Relaxed structures from a DFT study of PCl3 adsorbed on bare Ir(111)

They can include metastable forms and reference structures, such as a clean host or a free molecule. Learned potentials proposed many of the starting structures, and made any amorphous part.

A slab (Cl3Ir64P), relaxed in r2SCAN+rVV10 with the first 32 atoms held:
68
Lattice="10.8437 0 0 -5.4218 9.3909 0 0 0 28" pbc="T T F"
Ir 0 1.565 5
Ir 2.711 1.565 5
Ir 5.422 1.565 5
Ir 8.133 1.565 5
Ir -1.355 3.913 5
Ir 1.355 3.913 5
Ir 4.066 3.913 5
Ir 6.777 3.913 5
Ir -2.711 6.261 5
Ir 0 6.261 5
Ir 2.711 6.261 5
Ir 5.422 6.261 5
Ir -4.066 8.608 5
Ir -1.355 8.608 5
Ir 1.355 8.608 5
Ir 4.066 8.608 5
Ir 1.355 0.783 7.213
Ir 4.066 0.783 7.213
Ir 6.777 0.783 7.213
Ir 9.488 0.783 7.213
Ir 0 3.13 7.213
Ir 2.711 3.13 7.213
Ir 5.422 3.13 7.213
Ir 8.133 3.13 7.213
Ir -1.355 5.478 7.213
Ir 1.355 5.478 7.213
Ir 4.066 5.478 7.213
Ir 6.777 5.478 7.213
Ir -2.711 7.826 7.213
Ir 0 7.826 7.213
Ir 2.711 7.826 7.213
Ir 5.422 7.826 7.213
Ir 2.722 -0.001 9.391
Ir 5.427 0.01 9.407
Ir 8.133 -0.001 9.39
Ir 1.367 2.342 9.393
Ir 4.082 2.34 9.406
Ir 6.772 2.337 9.407
Ir 9.487 2.343 9.39
Ir 0.006 4.692 9.384
Ir 2.72 4.688 9.39
Ir 5.429 4.686 9.391
Ir 8.134 4.687 9.391
Ir -4.061 7.04 9.389
Ir -1.347 7.045 9.388
Ir 1.36 7.047 9.393
Ir 4.072 7.041 9.389
Ir -5.416 9.387 9.389
Ir 0.002 1.562 11.561
Ir 2.69 1.559 11.562
Ir 8.165 1.562 11.56
Ir -1.347 3.913 11.561
Ir 1.355 3.914 11.562
Ir 4.059 3.935 11.56
Ir 6.79 3.931 11.56
Ir -2.704 6.259 11.562
Ir 0.004 6.254 11.561
Ir 2.717 6.256 11.56
Ir 5.428 6.263 11.562
Ir -4.066 8.602 11.562
Ir -1.365 8.586 11.558
Ir 1.374 8.584 11.562
Ir 4.075 8.603 11.564
Ir 5.427 1.562 11.756
P 5.429 1.564 13.915
Cl 3.62 1.596 14.863
Cl 6.365 3.118 14.856
Cl 0.886 9.371 14.86

A slab (Cl3Ir64P), relaxed in r2SCAN+rVV10 with the first 32 atoms held:
68
Lattice="10.8437 0 0 -5.4218 9.3909 0 0 0 28" pbc="T T F"
Ir 0 1.565 5
Ir 2.711 1.565 5
Ir 5.422 1.565 5
Ir 8.133 1.565 5
Ir -1.355 3.913 5
Ir 1.355 3.913 5
Ir 4.066 3.913 5
Ir 6.777 3.913 5
Ir -2.711 6.261 5
Ir 0 6.261 5
Ir 2.711 6.261 5
Ir 5.422 6.261 5
Ir -4.066 8.608 5
Ir -1.355 8.608 5
Ir 1.355 8.608 5
Ir 4.066 8.608 5
Ir 1.355 0.783 7.213
Ir 4.066 0.783 7.213
Ir 6.777 0.783 7.213
Ir 9.488 0.783 7.213
Ir 0 3.13 7.213
Ir 2.711 3.13 7.213
Ir 5.422 3.13 7.213
Ir 8.133 3.13 7.213
Ir -1.355 5.478 7.213
Ir 1.355 5.478 7.213
Ir 4.066 5.478 7.213
Ir 6.777 5.478 7.213
Ir -2.711 7.826 7.213
Ir 0 7.826 7.213
Ir 2.711 7.826 7.213
Ir 5.422 7.826 7.213
Ir 1.36 2.344 9.393
Ir 4.071 2.343 9.388
Ir 6.784 2.344 9.39
Ir -1.35 2.357 9.398
Ir -2.697 4.697 9.387
Ir 0 4.697 9.386
Ir 2.716 4.692 9.387
Ir 5.428 4.694 9.387
Ir -4.054 7.045 9.389
Ir -1.35 7.04 9.4
Ir 1.354 7.042 9.386
Ir 4.072 7.042 9.392
Ir -5.409 9.384 9.399
Ir -2.706 9.379 9.389
Ir 0.006 9.378 9.387
Ir 2.706 9.381 9.397
Ir 0.002 1.565 11.565
Ir 2.72 1.571 11.56
Ir 5.423 1.57 11.561
Ir 8.134 1.564 11.562
Ir -1.351 3.883 11.569
Ir 1.366 3.911 11.56
Ir 4.073 3.909 11.56
Ir 6.773 3.909 11.56
Ir -2.737 6.243 11.62
Ir 0.033 6.242 11.621
Ir 5.421 6.25 11.56
Ir 2.718 6.253 11.56
Ir -4.093 8.623 11.569
Ir -1.353 8.639 11.621
Ir 1.384 8.619 11.568
Ir 4.067 8.607 11.564
P -1.362 7.045 13.394
Cl -1.351 5.222 14.548
Cl -2.918 7.941 14.574
Cl 0.218 7.939 14.556

A slab (Cl3Ir64P), relaxed in r2SCAN+rVV10 with the first 32 atoms held:
68
Lattice="10.8437 0 0 -5.4218 9.3909 0 0 0 28" pbc="T T F"
Ir 0 1.565 5
Ir 2.711 1.565 5
Ir 5.422 1.565 5
Ir 8.133 1.565 5
Ir -1.355 3.913 5
Ir 1.355 3.913 5
Ir 4.066 3.913 5
Ir 6.777 3.913 5
Ir -2.711 6.261 5
Ir 0 6.261 5
Ir 2.711 6.261 5
Ir 5.422 6.261 5
Ir -4.066 8.608 5
Ir -1.355 8.608 5
Ir 1.355 8.608 5
Ir 4.066 8.608 5
Ir 1.355 0.783 7.213
Ir 4.066 0.783 7.213
Ir 6.777 0.783 7.213
Ir 9.488 0.783 7.213
Ir 0 3.13 7.213
Ir 2.711 3.13 7.213
Ir 5.422 3.13 7.213
Ir 8.133 3.13 7.213
Ir -1.355 5.478 7.213
Ir 1.355 5.478 7.213
Ir 4.066 5.478 7.213
Ir 6.777 5.478 7.213
Ir -2.711 7.826 7.213
Ir 0 7.826 7.213
Ir 2.711 7.826 7.213
Ir 5.422 7.826 7.213
Ir 1.365 2.346 9.391
Ir 4.076 2.314 9.45
Ir 6.782 2.348 9.388
Ir 9.498 2.328 9.45
Ir -2.696 4.701 9.394
Ir 0 4.702 9.386
Ir 2.717 4.688 9.379
Ir 5.429 4.692 9.375
Ir -1.35 7.037 9.39
Ir 4.072 7.037 9.391
Ir -4.045 7.06 9.427
Ir 1.351 7.057 9.424
Ir -5.41 9.383 9.385
Ir -2.703 9.375 9.395
Ir 0.001 9.373 9.399
Ir 2.706 9.384 9.382
Ir 4.068 8.573 11.548
Ir -0.023 1.588 11.586
Ir 2.734 1.597 11.587
Ir 5.407 1.595 11.593
Ir 8.159 1.585 11.584
Ir -1.354 3.893 11.559
Ir 1.367 3.935 11.558
Ir 4.071 3.927 11.562
Ir 6.764 3.94 11.555
Ir 2.734 6.239 11.567
Ir 5.404 6.242 11.564
Ir -4.101 8.585 11.573
Ir -1.35 8.648 11.611
Ir 1.394 8.582 11.571
Ir -2.773 6.207 11.664
Ir 0.073 6.207 11.666
P -1.352 7.058 13.173
Cl 1.333 0.807 13.513
Cl 6.81 0.816 13.512
Cl -1.34 7.083 15.203

A slab (Cl3Ir64P), relaxed in rev-vdW-DF2 with the first 32 atoms held:
68
Lattice="10.9141 0 0 -5.4571 9.4519 0 0 0 28.182" pbc="T T F"
Ir 0 1.575 5.033
Ir 2.729 1.575 5.033
Ir 5.457 1.575 5.033
Ir 8.186 1.575 5.033
Ir -1.364 3.938 5.033
Ir 1.364 3.938 5.033
Ir 4.092 3.938 5.033
Ir 6.821 3.938 5.033
Ir -2.729 6.302 5.033
Ir 0 6.302 5.033
Ir 2.729 6.302 5.033
Ir 5.457 6.302 5.033
Ir -4.092 8.664 5.033
Ir -1.364 8.664 5.033
Ir 1.364 8.664 5.033
Ir 4.092 8.664 5.033
Ir 1.364 0.788 7.26
Ir 4.092 0.788 7.26
Ir 6.821 0.788 7.26
Ir 9.55 0.788 7.26
Ir 0 3.15 7.26
Ir 2.729 3.15 7.26
Ir 5.457 3.15 7.26
Ir 8.186 3.15 7.26
Ir -1.364 5.514 7.26
Ir 1.364 5.514 7.26
Ir 4.092 5.514 7.26
Ir 6.821 5.514 7.26
Ir -2.729 7.877 7.26
Ir 0 7.877 7.26
Ir 2.729 7.877 7.26
Ir 5.457 7.877 7.26
Ir 2.731 4.718 9.449
Ir 5.463 4.723 9.446
Ir 1.369 7.087 9.45
Ir 0.006 0.011 9.469
Ir 2.729 0.001 9.451
Ir -1.35 2.354 9.468
Ir 1.358 2.354 9.469
Ir 4.091 2.358 9.453
Ir 6.831 2.359 9.451
Ir -2.719 4.719 9.453
Ir 0.005 4.718 9.452
Ir -4.09 7.092 9.451
Ir -1.359 7.087 9.45
Ir 4.1 7.092 9.451
Ir 0.004 9.449 9.45
Ir 2.739 9.45 9.452
Ir 2.758 1.572 11.637
Ir 5.463 1.573 11.636
Ir 8.162 1.571 11.636
Ir 4.1 3.939 11.637
Ir 6.82 3.939 11.638
Ir -1.371 3.96 11.638
Ir 1.378 3.958 11.633
Ir -2.727 6.301 11.636
Ir 0.005 6.304 11.638
Ir 2.732 6.297 11.637
Ir 5.461 6.295 11.637
Ir -4.075 8.639 11.636
Ir 4.083 8.644 11.635
Ir -1.357 8.66 11.639
Ir 1.364 8.658 11.638
Ir 0.004 1.573 11.819
P 0.003 1.572 14.006
Cl 1.828 1.581 14.967
Cl -0.921 3.148 14.965
Cl 4.554 9.435 14.96

A slab (Cl3Ir64P), relaxed in vdW-DF2 with the first 32 atoms held:
68
Lattice="11.2731 0 0 -5.6365 9.7628 0 0 0 29.1088" pbc="T T F"
Ir 0 1.627 5.198
Ir 2.818 1.627 5.198
Ir 5.637 1.627 5.198
Ir 8.455 1.627 5.198
Ir -1.409 4.068 5.198
Ir 1.409 4.068 5.198
Ir 4.227 4.068 5.198
Ir 7.045 4.068 5.198
Ir -2.818 6.509 5.198
Ir 0 6.509 5.198
Ir 2.818 6.509 5.198
Ir 5.637 6.509 5.198
Ir -4.227 8.949 5.198
Ir -1.409 8.949 5.198
Ir 1.409 8.949 5.198
Ir 4.227 8.949 5.198
Ir 1.409 0.814 7.499
Ir 4.227 0.814 7.499
Ir 7.045 0.814 7.499
Ir 9.864 0.814 7.499
Ir 0 3.254 7.499
Ir 2.818 3.254 7.499
Ir 5.637 3.254 7.499
Ir 8.455 3.254 7.499
Ir -1.409 5.695 7.499
Ir 1.409 5.695 7.499
Ir 4.227 5.695 7.499
Ir 7.045 5.695 7.499
Ir -2.818 8.136 7.499
Ir 0 8.136 7.499
Ir 2.818 8.136 7.499
Ir 5.637 8.136 7.499
Ir 0.003 0.019 9.784
Ir 2.812 0.004 9.756
Ir 8.465 0.002 9.756
Ir -1.395 2.432 9.78
Ir 1.394 2.43 9.783
Ir 4.221 2.438 9.758
Ir 7.055 2.439 9.756
Ir -2.811 4.875 9.758
Ir 0.003 4.872 9.757
Ir 2.816 4.873 9.754
Ir 5.639 4.88 9.75
Ir -4.229 7.329 9.756
Ir -1.407 7.322 9.754
Ir 1.411 7.321 9.754
Ir 4.233 7.328 9.756
Ir 0.001 9.761 9.755
Ir 2.852 1.624 12.014
Ir 5.641 1.626 12.017
Ir 8.425 1.623 12.015
Ir -1.42 4.096 12.014
Ir 1.42 4.093 12.011
Ir 4.232 4.07 12.017
Ir 7.041 4.07 12.017
Ir -2.818 6.511 12.017
Ir 0.003 6.514 12.017
Ir 2.821 6.504 12.018
Ir 5.638 6.503 12.017
Ir -4.208 8.922 12.014
Ir -1.404 8.946 12.02
Ir 1.406 8.944 12.017
Ir 4.211 8.928 12.011
Ir 0.004 1.626 12.294
P 0.003 1.629 14.517
Cl 10.32 0.032 15.504
Cl 1.866 1.599 15.504
Cl -0.901 3.256 15.506

A slab (Cl3Ir64P), relaxed in rev-vdW-DF2 with the first 32 atoms held:
68
Lattice="10.9141 0 0 -5.4571 9.4519 0 0 0 28.182" pbc="T T F"
Ir 0 1.575 5.033
Ir 2.729 1.575 5.033
Ir 5.457 1.575 5.033
Ir 8.186 1.575 5.033
Ir -1.364 3.938 5.033
Ir 1.364 3.938 5.033
Ir 4.092 3.938 5.033
Ir 6.821 3.938 5.033
Ir -2.729 6.302 5.033
Ir 0 6.302 5.033
Ir 2.729 6.302 5.033
Ir 5.457 6.302 5.033
Ir -4.092 8.664 5.033
Ir -1.364 8.664 5.033
Ir 1.364 8.664 5.033
Ir 4.092 8.664 5.033
Ir 1.364 0.788 7.26
Ir 4.092 0.788 7.26
Ir 6.821 0.788 7.26
Ir 9.55 0.788 7.26
Ir 0 3.15 7.26
Ir 2.729 3.15 7.26
Ir 5.457 3.15 7.26
Ir 8.186 3.15 7.26
Ir -1.364 5.514 7.26
Ir 1.364 5.514 7.26
Ir 4.092 5.514 7.26
Ir 6.821 5.514 7.26
Ir -2.729 7.877 7.26
Ir 0 7.877 7.26
Ir 2.729 7.877 7.26
Ir 5.457 7.877 7.26
Ir 6.825 2.363 9.449
Ir -0.001 4.734 9.449
Ir 2.734 4.719 9.44
Ir 5.462 4.723 9.436
Ir 4.098 7.083 9.449
Ir -5.446 9.445 9.446
Ir 2.723 9.446 9.444
Ir 4.101 2.332 9.508
Ir 9.558 2.343 9.506
Ir 1.373 2.361 9.451
Ir -2.714 4.733 9.456
Ir -4.073 7.106 9.487
Ir -1.359 7.084 9.451
Ir 1.359 7.102 9.484
Ir -2.722 9.438 9.458
Ir 0.001 9.436 9.461
Ir -1.364 3.92 11.636
Ir 1.375 3.959 11.633
Ir 4.097 3.953 11.638
Ir 6.807 3.964 11.63
Ir 2.752 6.28 11.643
Ir 5.438 6.283 11.64
Ir -4.129 8.638 11.649
Ir 1.403 8.635 11.647
Ir 4.093 8.63 11.624
Ir -0.024 1.599 11.659
Ir 2.752 1.611 11.661
Ir 5.441 1.608 11.665
Ir 8.212 1.597 11.656
Ir -2.796 6.246 11.734
Ir 0.076 6.245 11.735
Ir -1.36 8.711 11.682
P -1.362 7.104 13.257
Cl 1.34 0.814 13.597
Cl 6.854 0.824 13.596
Cl -1.345 7.126 15.314

A slab (Cl3Ir64P), relaxed in vdW-DF2 with the first 32 atoms held:
68
Lattice="11.2731 0 0 -5.6365 9.7628 0 0 0 29.1088" pbc="T T F"
Ir 0 1.627 5.198
Ir 2.818 1.627 5.198
Ir 5.637 1.627 5.198
Ir 8.455 1.627 5.198
Ir -1.409 4.068 5.198
Ir 1.409 4.068 5.198
Ir 4.227 4.068 5.198
Ir 7.045 4.068 5.198
Ir -2.818 6.509 5.198
Ir 0 6.509 5.198
Ir 2.818 6.509 5.198
Ir 5.637 6.509 5.198
Ir -4.227 8.949 5.198
Ir -1.409 8.949 5.198
Ir 1.409 8.949 5.198
Ir 4.227 8.949 5.198
Ir 1.409 0.814 7.499
Ir 4.227 0.814 7.499
Ir 7.045 0.814 7.499
Ir 9.864 0.814 7.499
Ir 0 3.254 7.499
Ir 2.818 3.254 7.499
Ir 5.637 3.254 7.499
Ir 8.455 3.254 7.499
Ir -1.409 5.695 7.499
Ir 1.409 5.695 7.499
Ir 4.227 5.695 7.499
Ir 7.045 5.695 7.499
Ir -2.818 8.136 7.499
Ir 0 8.136 7.499
Ir 2.818 8.136 7.499
Ir 5.637 8.136 7.499
Ir 2.823 4.867 9.739
Ir 5.641 4.876 9.734
Ir 1.415 2.435 9.763
Ir 4.233 2.397 9.835
Ir 7.047 2.44 9.755
Ir 9.867 2.408 9.833
Ir -2.8 4.891 9.76
Ir -0.004 4.888 9.752
Ir -4.204 7.347 9.798
Ir -1.404 7.317 9.752
Ir 1.399 7.323 9.762
Ir 4.231 7.314 9.751
Ir -2.806 9.744 9.771
Ir -0.002 9.743 9.775
Ir -5.626 9.755 9.752
Ir 2.808 9.759 9.75
Ir -0.04 1.652 12.043
Ir 2.851 1.667 12.05
Ir -1.409 4.047 12.012
Ir 1.421 4.094 12.011
Ir 4.229 4.089 12.016
Ir 7.025 4.114 11.995
Ir 2.838 6.488 12.021
Ir 5.61 6.492 12.02
Ir -4.278 8.911 12.022
Ir 1.455 8.894 11.985
Ir 4.21 8.912 12.001
Ir 8.465 1.646 12.061
Ir 5.633 1.666 12.067
Ir -2.903 6.445 12.142
Ir -1.391 9.01 12.087
Ir 0.095 6.443 12.151
P -1.407 7.337 13.65
Cl 1.372 0.892 14.102
Cl 7.067 1.363 14.187
Cl -1.403 7.342 15.754
